Relaxed structures from a DFT study of F on N's site in free-standing monolayer h-BN

They can include metastable forms and reference structures, such as a clean host or a free molecule. Learned potentials proposed many of the starting structures, and made any amorphous part.

A slab (B81FN80, charge +2), relaxed in HSE06:
162
Lattice="22.4557 0 0 -11.2278 19.4472 0 0 0 16" pbc="T T F"
B 9.988 0.004 0.039
B 12.475 0.004 0.034
B 14.962 0.003 0.047
N 9.986 1.444 0.039
N 12.477 1.444 0.033
N 14.967 1.444 0.047
B 8.747 2.168 0.048
B 11.231 2.167 0.033
B 13.715 2.168 0.036
N 8.74 3.606 0.045
N 11.231 3.605 0.028
N 13.722 3.606 0.031
B 9.989 4.328 0.032
B 12.474 4.328 0.024
B 14.959 4.332 0.036
N 7.494 5.767 0.049
N 9.986 5.766 0.026
N 12.477 5.766 0.018
N 14.969 5.767 0.027
B 8.744 6.489 0.033
B 11.231 6.487 0.018
B 13.719 6.489 0.017
B 16.207 6.494 0.033
N -3.744 7.93 0.043
N 6.245 7.927 0.047
N 8.739 7.926 0.027
N 11.231 7.925 0.013
N 13.724 7.926 0.012
N 16.217 7.927 0.023
B 7.495 8.647 0.034
B 9.986 8.644 0.019
B 12.477 8.644 0.011
B 14.967 8.647 0.014
B -4.996 8.652 0.028
B -2.499 8.655 0.046
N -4.989 10.087 0.021
N -2.493 10.086 0.033
N 0.004 10.086 0.043
N 2.5 10.086 0.047
N 4.996 10.087 0.042
N 7.49 10.085 0.031
N 9.984 10.084 0.02
N 12.478 10.084 0.012
N 14.972 10.085 0.013
B -6.237 10.804 0.017
B -3.743 10.808 0.024
B -1.246 10.81 0.034
B 1.253 10.81 0.04
B 3.75 10.808 0.041
B 6.245 10.804 0.035
B 8.738 10.8 0.027
B 11.231 10.798 0.019
B 13.725 10.8 0.015
N -6.234 12.244 0.021
N -3.74 12.246 0.022
N -1.244 12.246 0.026
N 1.251 12.246 0.032
N 3.747 12.246 0.035
N 6.242 12.244 0.036
N 8.736 12.242 0.034
N 11.231 12.241 0.029
N 13.726 12.242 0.024
B 9.983 12.95 0.038
B 12.48 12.95 0.034
B -7.48 12.955 0.029
B -4.986 12.963 0.024
B -2.492 12.967 0.024
B 0.004 12.968 0.027
B 2.499 12.967 0.032
B 4.993 12.963 0.037
B 7.488 12.955 0.039
N -7.48 14.401 0.043
N -4.987 14.406 0.033
N -2.492 14.407 0.026
N 0.004 14.407 0.026
N 2.499 14.407 0.031
N 4.994 14.406 0.04
N 7.487 14.401 0.049
B -6.229 15.116 0.046
B -3.736 15.124 0.033
B -1.243 15.127 0.027
B 1.25 15.127 0.028
B 3.743 15.124 0.037
B 6.236 15.116 0.049
N -3.739 16.568 0.042
N -1.244 16.568 0.031
N 1.251 16.568 0.03
N 3.746 16.568 0.041
B -2.487 17.288 0.039
B 0.004 17.289 0.031
B 2.494 17.288 0.036
N -2.49 18.73 0.045
N 0.004 18.73 0.033
N 2.497 18.73 0.038
B 5.018 0 0.086
B 7.501 0.003 0.058
B 17.445 0 0.073
F 0.005 1.44 0.126
N 2.518 1.433 0.119
N 5.008 1.443 0.093
N 7.496 1.444 0.062
N 17.455 1.443 0.075
N 19.944 1.433 0.107
B 3.804 2.18 0.107
B 6.268 2.171 0.077
B 16.195 2.171 0.058
B 18.659 2.18 0.089
B 1.45 2.277 0.123
B 21.011 2.279 0.115
N -1.246 3.625 0.111
N 1.252 3.624 0.12
N 3.757 3.609 0.104
N 6.249 3.607 0.074
N 16.213 3.607 0.052
N 18.706 3.609 0.084
B 5.022 4.34 0.085
B 7.504 4.332 0.056
B 17.441 4.34 0.062
B 0.004 4.367 0.111
B 2.542 4.364 0.107
B 19.92 4.365 0.092
N -2.499 5.776 0.078
N 0.004 5.77 0.096
N 2.506 5.775 0.094
N 5.001 5.769 0.075
N 17.462 5.769 0.051
B -1.254 6.506 0.079
B 1.261 6.506 0.088
B 3.766 6.503 0.078
B 6.256 6.493 0.057
B 18.696 6.503 0.057
N -1.246 7.927 0.062
N 1.253 7.927 0.07
N 3.751 7.93 0.064
B 0.004 8.656 0.059
B 2.506 8.655 0.06
B 5.003 8.652 0.05
N 9.983 14.399 0.054
N 12.48 14.399 0.052
B 8.731 15.101 0.06
B 11.231 15.096 0.064
B 13.732 15.101 0.058
N -8.723 16.556 0.078
N -6.233 16.565 0.061
N 6.24 16.565 0.059
N 8.731 16.556 0.076
N 11.231 16.556 0.085
B 9.971 17.231 0.09
B 12.492 17.231 0.092
B -7.468 17.269 0.079
B -4.977 17.283 0.057
B 4.984 17.283 0.053
B 7.475 17.269 0.074
N -9.959 18.717 0.111
N -7.477 18.726 0.095
N -4.983 18.729 0.068
N 4.991 18.729 0.058
N 7.484 18.726 0.085
N 9.967 18.717 0.107
B 11.232 19.223 0.115
B -8.691 19.427 0.11
B 8.699 19.427 0.101

A slab (B81FN80, charge +1, net moment 1 μB), relaxed in HSE06:
162
Lattice="22.4557 0 0 -11.2278 19.4472 0 0 0 16" pbc="T T F"
N 3.726 16.556 6.945
N 6.218 16.554 6.936
B 4.971 17.275 6.938
B 7.462 17.272 6.936
N 4.97 18.716 6.937
N 7.45 18.706 6.928
B 6.213 19.434 6.937
B 8.681 19.417 6.945
B 7.476 0.009 7.048
B 9.974 0.001 7.004
B 22.317 0.165 7.036
N 9.983 1.443 7.013
N 12.476 1.439 6.983
N 14.969 1.434 6.963
N 17.464 1.425 6.954
N 19.96 1.401 6.967
B 21.283 1.957 7.037
B 16.219 2.149 6.966
B 18.72 2.135 6.975
B 8.739 2.167 7.037
B 11.232 2.164 7.002
B 13.726 2.158 6.978
N 8.747 3.608 7.044
N 11.239 3.604 7.009
N 13.735 3.599 6.989
N 16.236 3.59 6.982
N 18.746 3.565 7.004
B 9.996 4.328 7.026
B 12.488 4.323 7.001
B 14.987 4.316 6.99
B 17.494 4.297 6.998
N 17.49 5.737 7.013
N 9.996 5.77 7.026
N 12.491 5.765 7.005
N 14.989 5.756 6.998
B -3.707 6.436 7.034
B 8.749 6.492 7.038
B 11.244 6.49 7.013
B 13.741 6.482 7.001
B 16.24 6.468 7.006
N -3.723 7.886 7.031
N -1.236 7.884 7.05
N 6.251 7.932 7.044
N 8.747 7.933 7.026
N 11.242 7.931 7.009
N 13.737 7.925 7.002
N 16.234 7.912 7.011
B -4.971 8.623 7.021
B -2.483 8.614 7.035
B 0.004 8.62 7.049
B 4.998 8.646 7.039
B 14.985 8.644 7.007
B 7.498 8.653 7.026
B 9.995 8.653 7.013
B 12.489 8.651 7.004
N -4.984 10.072 7.022
N -2.493 10.062 7.026
N -0.002 10.064 7.024
N 2.493 10.072 7.019
N 4.994 10.085 7.014
N 7.494 10.092 7.008
N 9.991 10.096 7.003
N 12.485 10.095 7.002
N 14.977 10.088 7.009
B -6.233 10.806 7.017
B -3.74 10.795 7.022
B -1.249 10.788 7.018
B 1.242 10.789 7.011
B 3.74 10.798 7.005
B 6.243 10.806 7.001
B 8.74 10.814 6.999
B 11.237 10.82 7
B 13.731 10.817 7.006
N -3.75 12.24 7.02
N -1.256 12.233 7.006
N 1.239 12.232 6.992
N 3.736 12.237 6.984
N 6.237 12.246 6.982
N -6.245 12.255 7.021
N 8.737 12.256 6.987
N 11.232 12.263 6.996
N 13.721 12.264 7.01
B -7.493 12.991 7.02
B -4.997 12.972 7.022
B -2.505 12.959 7.01
B -0.01 12.956 6.992
B 2.486 12.954 6.979
B 4.982 12.957 6.974
B 7.484 12.969 6.976
B 9.984 12.982 6.987
B 12.474 12.99 7.005
N -7.507 14.441 7.03
N -5.008 14.418 7.025
N -2.51 14.404 7.005
N -0.014 14.397 6.981
N 2.482 14.396 6.964
N 4.978 14.397 6.957
N 7.479 14.407 6.96
N 9.979 14.427 6.98
N 12.466 14.439 7.011
B -3.757 15.133 7.017
B -1.26 15.121 6.991
B 1.233 15.117 6.969
B 3.729 15.117 6.954
B 6.226 15.116 6.95
B 8.724 15.132 6.964
B -8.755 15.18 7.032
B -6.257 15.151 7.034
B 11.221 15.162 6.996
N -6.266 16.596 7.048
N -3.761 16.574 7.022
N -1.263 16.565 6.99
N 1.233 16.559 6.964
N 8.718 16.572 6.952
N 11.213 16.612 7.002
B -5.008 17.301 7.047
B -2.511 17.289 7.01
B -0.014 17.284 6.979
B 2.481 17.279 6.955
B 9.962 17.305 6.973
N -2.506 18.731 7.017
N -0.01 18.725 6.984
N 2.482 18.721 6.958
N 9.945 18.746 6.966
B 1.237 19.444 6.975
B 3.728 19.442 6.952
B 4.973 0.02 7.133
N 7.491 1.449 7.057
B 6.252 2.173 7.107
N -1.163 3.448 7.119
N 6.258 3.613 7.118
B -2.43 4.226 7.057
B 7.504 4.334 7.073
N -2.455 5.688 7.061
N 5.011 5.774 7.12
N 7.503 5.773 7.064
B -1.223 6.433 7.081
B 1.257 6.458 7.136
B 3.761 6.489 7.11
B 6.257 6.493 7.074
N 1.252 7.901 7.075
N 3.753 7.924 7.06
B 2.499 8.631 7.051
N -8.777 16.638 7.06
B -7.516 17.332 7.079
B -10.031 17.391 7.056
N -5.007 18.742 7.072
N -7.522 18.772 7.149
N -10.071 18.877 7.118
N 5.002 1.459 7.157
B 5.016 4.337 7.175
N 0.02 5.707 7.151
N 2.517 5.764 7.16
B 2.46 0.065 7.277
B 3.775 2.185 7.313
N 3.778 3.622 7.295
B 0.039 4.259 7.278
B 2.533 4.338 7.314
N 2.54 1.477 7.529
N 1.302 3.622 7.53
B 1.444 2.274 8.011
F 0.74 1.867 9.072

A slab (B81FN80, charge +1, net moment 1 μB), relaxed in HSE06:
162
Lattice="22.4557 0 0 -11.2278 19.4472 0 0 0 16" pbc="T T F"
F 0 0.92 7.125
B 11.228 19.264 7.923
N -9.979 18.688 8.291
N 9.979 18.688 8.291
N 11.228 16.543 8.527
B 9.978 17.248 8.493
B 12.478 17.248 8.492
B -8.755 19.42 8.489
B 8.755 19.42 8.488
N 2.442 1.431 8.65
N 20.014 1.431 8.647
N -8.735 16.555 8.619
N 8.735 16.555 8.62
B -7.491 17.278 8.623
B 7.491 17.278 8.624
N -7.508 18.73 8.593
N 7.508 18.73 8.593
B 4.976 -0.001 8.669
B 7.477 0.004 8.726
B 9.978 0.005 8.746
B 12.478 0.005 8.745
B 14.979 0.004 8.725
B 17.479 -0.001 8.667
N 4.965 1.444 8.702
N 7.472 1.445 8.742
N 14.983 1.445 8.738
N 17.49 1.444 8.698
B 3.735 2.167 8.716
B 6.229 2.165 8.743
B 16.227 2.165 8.738
B 18.721 2.167 8.712
B 21.122 2.261 8.749
N -7.487 14.402 8.74
N 7.487 14.403 8.745
N 9.98 14.395 8.71
N 12.475 14.395 8.708
B -6.241 15.125 8.728
B 6.241 15.125 8.733
B 8.733 15.111 8.695
B 11.228 15.103 8.653
B 13.722 15.111 8.692
N -6.246 16.57 8.684
N -3.749 16.574 8.733
N 3.75 16.574 8.735
N 6.246 16.57 8.686
B -4.996 17.289 8.703
B -2.499 17.293 8.741
B 2.499 17.293 8.741
B 4.996 17.289 8.705
N -5.006 18.734 8.7
N -2.503 18.734 8.736
N 0 18.734 8.746
N 2.503 18.734 8.736
N 5.007 18.734 8.699
N 9.976 1.445 8.758
N 12.48 1.445 8.756
B 8.728 2.164 8.763
B 11.228 2.164 8.768
B 13.727 2.164 8.76
B 1.333 2.261 8.75
N -1.237 3.635 8.815
N 1.237 3.635 8.817
N 3.73 3.603 8.785
N 6.229 3.603 8.782
N 8.728 3.603 8.788
N 11.228 3.603 8.789
N 13.728 3.603 8.784
N 16.227 3.603 8.775
N 18.726 3.603 8.779
B 4.993 4.328 8.803
B 7.485 4.324 8.801
B 9.98 4.323 8.802
B 12.476 4.323 8.799
B 14.971 4.324 8.794
B 17.463 4.329 8.795
B -2.515 4.357 8.814
B 0 4.376 8.841
B 2.516 4.357 8.819
N -2.496 5.779 8.848
N 4.987 5.765 8.837
N 7.483 5.762 8.829
N 9.979 5.761 8.825
N 12.476 5.761 8.822
N 14.973 5.762 8.82
N 17.469 5.765 8.828
B -3.752 6.5 8.845
B 6.241 6.487 8.842
B 8.734 6.483 8.836
B 11.228 6.482 8.831
B 13.722 6.483 8.829
B 16.215 6.487 8.832
N 8.732 7.921 8.848
N 11.228 7.92 8.843
N 13.724 7.921 8.841
N 16.218 7.925 8.845
B 9.981 8.641 8.845
B 12.475 8.641 8.842
B 14.968 8.644 8.842
B -4.995 8.652 8.849
N -4.991 10.089 8.843
N 7.485 10.083 8.846
N 9.98 10.08 8.838
N 12.476 10.08 8.835
N 14.97 10.083 8.837
B -6.24 10.807 8.83
B -3.746 10.814 8.838
B -1.249 10.818 8.847
B 3.746 10.814 8.847
B 6.241 10.807 8.84
B 8.734 10.8 8.831
B 11.228 10.798 8.824
B 13.722 10.8 8.825
N -6.239 12.247 8.807
N 6.239 12.247 8.815
N 8.733 12.241 8.803
N 11.228 12.238 8.792
N 13.723 12.241 8.798
N -3.745 12.252 8.816
N -1.248 12.255 8.825
N 1.249 12.255 8.828
N 3.745 12.253 8.824
B -4.993 12.97 8.796
B -2.497 12.975 8.807
B 0 12.976 8.814
B 2.497 12.975 8.812
B 4.993 12.97 8.804
B 7.487 12.961 8.79
B 9.981 12.954 8.771
B 12.475 12.954 8.769
B 14.969 12.961 8.783
N -4.994 14.411 8.763
N -2.498 14.414 8.78
N 0 14.415 8.788
N 2.498 14.414 8.784
N 4.994 14.411 8.768
B -3.746 15.132 8.758
B -1.249 15.134 8.774
B 1.249 15.134 8.775
B 3.746 15.132 8.762
N -1.25 16.575 8.754
N 1.25 16.575 8.755
B 0 17.294 8.751
N 0 5.787 8.867
N 2.496 5.779 8.854
B -1.254 6.511 8.865
B 1.254 6.511 8.868
B 3.752 6.5 8.854
N -3.744 7.933 8.857
N -1.249 7.939 8.872
N 1.249 7.939 8.875
N 3.745 7.933 8.866
N 6.238 7.925 8.856
B 7.488 8.644 8.852
B -2.5 8.66 8.862
B 0 8.663 8.871
B 2.501 8.66 8.869
B 4.996 8.652 8.86
N -2.497 10.095 8.853
N 0 10.096 8.86
N 2.497 10.095 8.86
N 4.992 10.089 8.853
B 1.249 10.818 8.851

A slab (B81FN80), relaxed in HSE06:
162
Lattice="22.4557 0 0 -11.2278 19.4472 0 0 0 16" pbc="T T F"
B 0 4.377 6.93
N -2.482 5.769 6.931
N 0 5.8 6.901
N 2.483 5.769 6.931
B -3.732 6.484 6.944
B -1.249 6.508 6.909
B 1.249 6.508 6.909
B 3.732 6.484 6.944
N -3.738 7.926 6.934
N -1.248 7.944 6.905
N 1.248 7.944 6.905
N 3.738 7.926 6.935
B -2.496 8.658 6.922
B 0 8.663 6.907
B 2.497 8.658 6.922
N -2.496 10.097 6.93
N 0 10.101 6.919
N 2.496 10.097 6.93
B -3.745 10.812 6.948
B -1.249 10.819 6.931
B 1.249 10.819 6.931
B 3.745 10.812 6.949
N -1.249 12.259 6.948
N 1.249 12.259 6.948
B 7.454 0.002 7.038
B 9.97 0.002 7.019
B 12.486 0.002 7.019
B 15.002 0.002 7.039
N 7.444 1.441 7.037
N 9.968 1.44 7.021
N 12.488 1.44 7.021
N 15.012 1.441 7.037
B -1.037 2.196 7.047
B 1.038 2.196 7.047
B 6.178 2.152 7.043
B 8.707 2.153 7.024
B 11.228 2.154 7.019
B 13.749 2.153 7.025
B 16.278 2.152 7.043
N -1.213 3.619 6.959
N 1.214 3.619 6.959
N 3.695 3.59 7.005
N 6.204 3.592 7.018
N 8.715 3.592 7.016
N 11.228 3.593 7.014
N 13.74 3.592 7.016
N 16.252 3.592 7.018
N 18.761 3.59 7.005
B -2.468 4.327 6.965
B 2.468 4.326 6.965
B 4.955 4.308 6.997
B 7.462 4.308 7.008
B 9.972 4.308 7.01
B 12.483 4.308 7.01
B 14.994 4.308 7.008
B 17.5 4.308 6.997
N 7.471 5.749 6.992
N 9.975 5.748 7.001
N 12.481 5.748 7.001
N 14.985 5.749 6.992
N 4.971 5.751 6.969
N 17.485 5.751 6.969
B 6.224 6.47 6.975
B 8.724 6.467 6.992
B 11.228 6.466 6.998
B 13.732 6.467 6.992
B 16.232 6.47 6.975
N 6.23 7.913 6.965
N 8.728 7.908 6.985
N 11.228 7.906 6.992
N 13.728 7.908 6.985
N 16.226 7.913 6.965
B -4.987 8.642 6.95
B 4.987 8.642 6.951
B 7.48 8.63 6.976
B 9.978 8.626 6.99
B 12.478 8.626 6.99
B 14.976 8.63 6.975
N -4.989 10.083 6.954
N 4.989 10.083 6.955
N 7.482 10.072 6.978
N 9.979 10.066 6.995
N 12.477 10.066 6.995
N 14.974 10.072 6.978
B 6.238 10.799 6.973
B 8.732 10.789 6.995
B 11.228 10.785 7.007
B 13.724 10.789 6.995
B 16.218 10.799 6.972
N -6.239 12.24 6.987
N 6.239 12.24 6.988
N 8.732 12.229 7.016
N 11.228 12.224 7.035
N 13.724 12.229 7.015
N -3.746 12.253 6.963
N 3.746 12.253 6.964
B -4.995 12.97 6.985
B -2.499 12.977 6.964
B 0 12.979 6.956
B 2.499 12.977 6.964
B 4.995 12.97 6.986
B 7.487 12.956 7.016
B 14.968 12.956 7.015
N -7.49 14.396 7.047
N -4.999 14.411 7.007
N -2.501 14.418 6.982
N 0 14.42 6.974
N 2.501 14.418 6.983
N 4.999 14.411 7.008
N 7.49 14.396 7.048
B -6.249 15.129 7.044
B -3.752 15.135 7.004
B -1.251 15.138 6.985
B 1.251 15.138 6.985
B 3.752 15.135 7.005
B 6.249 15.129 7.045
N -3.759 16.577 7.021
N -1.253 16.578 6.999
N 1.253 16.578 7
N 3.759 16.577 7.022
B -2.508 17.295 7.014
B 0 17.295 7.004
B 2.508 17.295 7.015
N -2.514 18.735 7.023
N 0 18.735 7.013
N 2.515 18.735 7.023
B 4.936 0.002 7.095
B 17.52 0.002 7.096
N 2.321 1.442 7.135
N 4.906 1.442 7.076
N 17.55 1.442 7.076
N 20.135 1.442 7.135
B 3.627 2.149 7.069
B 18.829 2.149 7.069
B 9.981 12.944 7.051
B 12.475 12.944 7.051
N 9.981 14.382 7.11
N 12.475 14.382 7.109
B 8.738 15.108 7.107
B 13.718 15.108 7.106
N -6.259 16.572 7.078
N 6.259 16.572 7.079
B -7.511 17.288 7.147
B -5.013 17.294 7.052
B 5.013 17.294 7.054
B 7.511 17.289 7.149
N -5.03 18.735 7.057
N 5.03 18.735 7.058
B 11.228 15.095 7.175
N -8.742 16.546 7.172
N 8.742 16.546 7.173
N -7.542 18.735 7.17
N 7.542 18.735 7.171
N 11.228 16.525 7.317
B 9.984 17.247 7.339
B 12.472 17.247 7.339
B -8.806 19.443 7.302
B 8.807 19.443 7.303
N -9.987 18.669 7.562
N 9.987 18.669 7.563
B 11.228 19.218 8.035
F 0.001 0.589 9.099

A slab (B81FN80), relaxed in HSE06:
162
Lattice="22.4557 0 0 -11.2278 19.4472 0 0 0 16" pbc="T T F"
N 12.472 1.437 6.924
N 14.967 1.433 6.899
N 17.462 1.424 6.909
B 16.218 2.149 6.918
B 11.228 2.161 6.947
B 13.722 2.156 6.916
N 11.235 3.602 6.946
N 13.732 3.597 6.931
B 12.485 4.321 6.94
N 12.487 5.763 6.948
N 7.49 10.09 6.944
N 9.987 10.094 6.947
B 6.238 10.804 6.945
B 8.737 10.812 6.939
N 6.233 12.244 6.921
N 8.734 12.254 6.929
B 4.98 12.956 6.921
B 7.481 12.966 6.915
N 2.479 14.394 6.937
N 4.976 14.395 6.897
N 7.477 14.406 6.898
B 3.726 15.114 6.904
B 6.222 15.115 6.884
B 8.723 15.132 6.918
N 1.23 16.558 6.938
N 3.724 16.555 6.885
N 6.216 16.553 6.866
N 8.717 16.571 6.909
B 2.477 17.278 6.905
B 4.969 17.274 6.868
B 7.461 17.271 6.878
N 2.479 18.719 6.898
N 4.968 18.715 6.866
N 7.45 18.706 6.875
B 1.235 19.443 6.923
B 3.726 19.439 6.885
B 6.212 19.434 6.878
B 8.682 19.418 6.923
B 9.969 0 6.984
N 9.979 1.441 6.976
N 19.959 1.4 6.963
B 18.719 2.133 6.961
B 8.736 2.165 7.013
N 8.742 3.606 7.002
N 16.233 3.588 6.951
N 18.744 3.564 7.015
B 7.499 4.329 7.046
B 9.99 4.326 6.968
B 14.984 4.313 6.951
B 17.491 4.296 6.998
N 17.487 5.735 7.03
N 7.499 5.77 7.021
N 9.992 5.767 6.961
N 14.985 5.754 6.974
B 6.251 6.49 7.045
B 8.745 6.489 6.978
B 11.24 6.487 6.952
B 13.737 6.48 6.966
B 16.237 6.467 7.011
N 6.247 7.929 7
N 8.743 7.93 6.96
N 11.238 7.929 6.954
N 13.734 7.923 6.981
N 16.23 7.91 7.029
B 4.995 8.643 7.01
B 7.494 8.649 6.966
B 12.486 8.649 6.97
B 14.982 8.641 7.012
B 9.99 8.651 6.952
N 2.49 10.071 7.024
N 4.99 10.082 6.973
N 12.481 10.093 6.98
N 14.974 10.086 7.027
B 1.24 10.788 7.032
B 3.737 10.795 6.982
B 11.233 10.817 6.966
B 13.727 10.815 7.012
N 1.236 12.231 7.002
N 3.733 12.235 6.951
N 11.229 12.261 6.973
N 13.718 12.262 7.029
B -0.013 12.953 7.016
B 2.482 12.953 6.962
B 9.98 12.981 6.95
B 12.472 12.989 7.011
N -0.016 14.396 6.995
N 9.977 14.425 6.951
N 12.463 14.438 7.031
B -1.264 15.12 7.017
B 1.231 15.116 6.956
B 11.219 15.161 6.998
N -1.265 16.563 7.003
N 11.211 16.611 7.015
B -2.512 17.288 7.033
B -0.016 17.281 6.964
B 9.959 17.305 6.962
N -2.509 18.729 7.026
N -0.013 18.723 6.953
N 9.945 18.745 6.963
B 7.473 0.006 7.07
B 22.316 0.162 7.072
N 7.487 1.447 7.063
B 21.279 1.959 7.072
B 6.247 2.171 7.13
N 6.254 3.611 7.124
B -2.431 4.224 7.098
N -2.458 5.686 7.115
N 5.007 5.771 7.123
B -3.71 6.433 7.075
B -1.227 6.432 7.144
B 3.756 6.485 7.129
N -3.726 7.884 7.081
N -1.239 7.882 7.112
N 1.249 7.9 7.119
N 3.749 7.921 7.061
B -4.975 8.622 7.06
B -2.485 8.613 7.093
B 0.001 8.617 7.101
B 2.494 8.629 7.069
N -4.988 10.07 7.068
N -2.496 10.061 7.084
N -0.005 10.062 7.068
B -6.236 10.805 7.055
B -3.743 10.792 7.077
B -1.252 10.787 7.068
N -3.753 12.238 7.076
N -1.259 12.231 7.05
N -6.248 12.253 7.068
B -7.496 12.989 7.06
B -5.001 12.97 7.077
B -2.506 12.958 7.06
N -7.51 14.439 7.08
N -5.011 14.416 7.084
N -2.512 14.402 7.05
B -6.259 15.149 7.093
B -3.76 15.13 7.069
B -8.759 15.179 7.075
N -8.78 16.636 7.115
N -6.269 16.594 7.112
N -3.763 16.572 7.069
B -7.518 17.33 7.144
B -5.012 17.3 7.102
B -10.032 17.391 7.098
N -5.009 18.74 7.12
B 4.972 0.019 7.192
N 4.999 1.457 7.211
N -1.165 3.447 7.171
B 5.013 4.335 7.198
N 0.017 5.706 7.219
N 2.514 5.762 7.21
B 1.255 6.457 7.191
N -7.525 18.769 7.219
N -10.073 18.876 7.172
B 2.457 0.064 7.349
B 0.037 4.257 7.349
B 3.773 2.182 7.382
N 3.776 3.62 7.356
B 2.528 4.337 7.381
N 2.54 1.474 7.611
N 1.299 3.623 7.61
B 1.442 2.273 8.079
F 0.725 1.859 9.134

A slab (B81FN80, charge -1, net moment 1 μB), relaxed in HSE06:
162
Lattice="22.4557 0 0 -11.2278 19.4472 0 0 0 16" pbc="T T F"
N 14.968 1.43 6.822
N 17.465 1.417 6.832
B 16.232 2.142 6.844
B 13.729 2.154 6.844
B 4.98 12.957 6.847
B 7.482 12.973 6.844
N 4.971 14.393 6.816
N 7.475 14.408 6.822
B 3.724 15.113 6.821
B 6.22 15.117 6.803
B 8.723 15.147 6.843
N 6.207 16.547 6.781
N 3.716 16.551 6.799
N 8.712 16.577 6.832
B 2.475 17.276 6.821
B 4.966 17.272 6.782
B 7.455 17.273 6.796
N 2.475 18.717 6.816
N 4.958 18.709 6.781
N 7.431 18.696 6.791
B 1.235 19.442 6.847
B 3.726 19.436 6.803
B 6.211 19.428 6.796
B 9.969 0 6.916
N 9.981 1.442 6.912
N 12.474 1.437 6.851
N 19.962 1.383 6.899
B 18.747 2.114 6.891
B 11.231 2.161 6.882
N 11.239 3.603 6.886
N 13.737 3.597 6.864
N 16.241 3.585 6.882
N 18.755 3.557 6.945
B 9.994 4.326 6.914
B 12.492 4.32 6.879
B 14.997 4.308 6.885
B 17.513 4.284 6.931
N 9.996 5.769 6.91
N 12.493 5.764 6.891
N 14.992 5.753 6.913
B 8.748 6.491 6.93
B 11.246 6.488 6.898
B 13.746 6.479 6.908
N 8.747 7.933 6.91
N 11.243 7.932 6.9
N 13.739 7.924 6.925
B 7.496 8.652 6.914
B 9.994 8.656 6.898
B 12.492 8.652 6.915
N 4.992 10.084 6.912
N 7.493 10.093 6.886
N 9.99 10.098 6.89
N 12.485 10.097 6.925
B 3.737 10.795 6.916
B 6.239 10.807 6.882
B 8.74 10.819 6.878
B 11.237 10.825 6.908
N 1.235 12.231 6.93
N 3.732 12.234 6.878
N 6.234 12.245 6.851
N 8.736 12.259 6.864
N 11.231 12.268 6.912
B -0.013 12.953 6.943
B 2.482 12.952 6.887
B 9.982 12.995 6.885
N -0.018 14.395 6.919
N 2.476 14.392 6.856
N 9.977 14.434 6.882
B -1.264 15.12 6.943
B 1.229 15.115 6.876
B 11.219 15.186 6.931
N -1.265 16.562 6.93
N 1.226 16.556 6.856
N 11.21 16.625 6.945
B -0.018 17.281 6.887
B 9.957 17.339 6.89
N -0.014 18.723 6.878
N 9.931 18.757 6.898
B 8.675 19.414 6.853
B 7.472 0.007 7.009
B 22.287 0.267 7.003
N 7.489 1.448 7.007
B 21.355 1.881 7.003
B 8.736 2.165 6.956
N 8.746 3.608 6.951
B -2.4 4.2 7.034
B 7.499 4.33 7
N 17.496 5.731 6.968
N 7.502 5.772 6.976
B -3.696 6.422 7.015
B 6.252 6.49 7
B 16.25 6.461 6.95
N -3.721 7.882 7.021
N 3.751 7.923 7.006
N 6.25 7.931 6.951
N 16.236 7.909 6.972
B -4.968 8.619 7.001
B -2.481 8.61 7.031
B 0.002 8.616 7.04
B 2.494 8.628 7.009
B 4.996 8.644 6.956
B 14.989 8.641 6.956
N -4.985 10.071 7.008
N -2.494 10.062 7.019
N -0.004 10.064 7.002
N 2.491 10.072 6.959
N 14.977 10.088 6.971
B -6.232 10.807 6.997
B -3.74 10.792 7.014
B -1.251 10.786 7.001
B 1.24 10.788 6.964
B 13.73 10.821 6.955
N -3.752 12.239 7.011
N -1.258 12.232 6.98
N -6.246 12.256 7.008
N 13.72 12.267 6.971
B -7.495 12.997 7.001
B -5 12.973 7.014
B -2.506 12.959 6.991
B 12.473 13.003 6.95
N -7.509 14.444 7.021
N -5.008 14.417 7.019
N -2.511 14.402 6.98
N 12.464 14.447 6.968
B -3.76 15.131 7.002
B -8.762 15.196 7.015
B -6.259 15.154 7.032
N -3.761 16.573 7.002
B -5.012 17.302 7.04
B -2.513 17.288 6.964
B -10.038 17.429 7.034
N -2.507 18.729 6.959
B 4.969 0.019 7.137
B 6.244 2.171 7.079
N -1.146 3.441 7.108
N 6.257 3.613 7.079
N -2.448 5.681 7.056
N 5.01 5.773 7.079
B -1.221 6.427 7.088
B 1.254 6.454 7.136
B 3.755 6.483 7.078
N -1.236 7.885 7.052
N 1.252 7.903 7.06
N -8.78 16.647 7.056
N -6.264 16.595 7.052
B -7.52 17.337 7.088
N -5.006 18.741 7.06
N -10.069 18.895 7.108
N 5.002 1.458 7.157
B 5.01 4.333 7.157
N 0.022 5.712 7.168
N 2.516 5.764 7.157
N -7.518 18.771 7.168
B 2.446 0.063 7.294
B 3.766 2.179 7.336
N 3.779 3.622 7.316
B 0.03 4.247 7.294
B 2.523 4.333 7.336
N 2.543 1.475 7.562
N 1.302 3.625 7.562
B 1.449 2.277 8.061
F 0.867 1.941 9.219
